Relaxed surfaces of Sc4N3 (C2/m)

Miller indices refer to the conventional cell with roughly a = 10.6 Å, b = 3.2 Å, c = 5.5 Å, beta = 100.0°. A slab's termination, or an adsorbate's site, needn't be the most stable one. Unless it was free, the lattice is the bulk crystal's, which may come from another functional.

A (101) slab (12 N and 16 Sc atoms), relaxed in r2SCAN:
28
Lattice="3.2038 0 0 0 12.8509 0 0 0 21.7456" pbc="T T F"
Sc 0 0.071 7.487
N 1.602 1.564 7.549
N 1.602 4.801 7.52
Sc 0 6.233 7.542
Sc 0 3.168 7.584
Sc 0 9.846 7.563
N 1.602 11.27 7.55
N 0 3.19 9.749
Sc 1.602 4.832 9.71
N 0 6.419 9.697
N 0 9.67 9.723
Sc 1.602 1.716 9.756
Sc 1.602 8.005 9.768
Sc 1.602 11.136 9.797
Sc 0 6.527 11.949
N 1.602 1.622 11.996
Sc 0 3.096 11.99
N 1.602 7.993 12.023
Sc 0 9.658 11.977
N 1.602 11.244 12.049
Sc 0 12.831 12.035
N 0 0.011 14.225
Sc 1.602 1.644 14.161
N 0 3.248 14.196
N 0 6.393 14.195
Sc 1.602 7.817 14.183
Sc 1.602 11.43 14.204
Sc 1.602 4.741 14.258
